SrPb2O2I2 (C2/m)

SrPb2O2I2 was derived from SrPb2O2Cl2 (C2/m; itself a constructed crystal) by replacing Cl by I.

Method
Structure relaxed by r2SCAN+rVV10 in our DFT code. Also run on that structure: the hybrid HSE06 (our DFT code). Relaxed separately: rVV10 (our DFT code).

Computing times, on virtual CPUs of a shared AMD EPYC server
Method | k-points | One run
r2SCAN+rVV10 (our DFT code) | 7×7×7 | 2.2 min on 1 CPU
r2SCAN+rVV10 (VASP) | 7×7×7 | not given
rVV10 (our DFT code) | 7×7×7 | 66 s on 1 CPU
r2SCAN (our DFT code) | 7×7×7 | 66 s on 1 CPU
mTASK (VASP) | 7×7×7 | not given
HSE06 (our DFT code) | 4×4×4 | 44 s on 2 CPUs
CAM-B3LYP (our DFT code) | 4×4×4 | 83 s on 2 CPUs
HSE06+BSE (VASP) | 7×7×7 | not given
One run is the wall time to compute the 7-atom cell from scratch, at fixed geometry with those k-points, plus any analysis of its bands, orbitals and charges, which differs between methods. The time of a method with +BSE in its name includes its semilocal bands and screening, but not the run whose gap it borrows.

Spin-orbit coupling is left out of the properties listed below, though the crystal holds I and Pb. The formation energy's elemental references include the I2 molecule.

Structure
data_SrPb2O2I2
_symmetry_space_group_name_H-M 'C2/m'
_symmetry_Int_Tables_number 12
_cell_length_a 13.417
_cell_length_b 4.102
_cell_length_c 8.702
_cell_angle_alpha 90
_cell_angle_beta 124.58
_cell_angle_gamma 90
loop_
_atom_site_label
_atom_site_fract_x
_atom_site_fract_y
_atom_site_fract_z
O1 0.2005 0 0.0627
I1 0.5761 0 0.338
Sr1 0 0 0
Pb1 0.1907 0 0.7962

Properties
Band gap (eV): r2SCAN+rVV10 gives 2.78, HSE06 gives 3.29, rVV10 gives 2.28
Formation energy (eV/atom): r2SCAN+rVV10 gives −1.713, rVV10 gives −1.663
Volume per atom (Å³): r2SCAN+rVV10 gives 28.17, rVV10 gives 28.87
Bulk modulus (GPa): rVV10 gives 28
Harmonic-mean electron mass (m_e): r2SCAN+rVV10 gives 0.515, rVV10 gives 0.434
Harmonic-mean hole mass (m_e): r2SCAN+rVV10 gives 1.93

In r2SCAN+rVV10 the gap is indirect; the conduction edge is mainly Pb p. CAM-B3LYP typically makes a semiconductor's gap 2.5 eV too wide. The hybrid CAM-B3LYP in our DFT code disagrees on the band gap, giving 6.02 eV. Excitons were added by the Bethe-Salpeter equation (HSE06+BSE, in VASP), on r2SCAN bands moved rigidly to the gap of HSE06. In tests, such excitons' binding energies lay 10 to 90% above those of published calculations. The ions are held still. In a polar crystal their screening weakens the real binding, at times severalfold if it is well under 1 eV. The equation's k-mesh and limited bands can put its refractive index 5% off, or 10% near the absorption edge. HSE06's gap is often 1 to 3 eV too narrow in a wide-gap crystal, and about 1 eV in a thin film, which puts the excitons too low by as much, and an index up to 15% too high. In HSE06+BSE, the lowest direct exciton's binding energy is 0.45 eV, the lowest bright exciton's energy is 3.00 eV and the mean refractive index at 589 nm is 2.50. The binding energy counts from the smallest direct gap, and that exciton is dark or weak.

Stability
At 0 K, r2SCAN+rVV10 finds no imaginary vibration at the zone centre.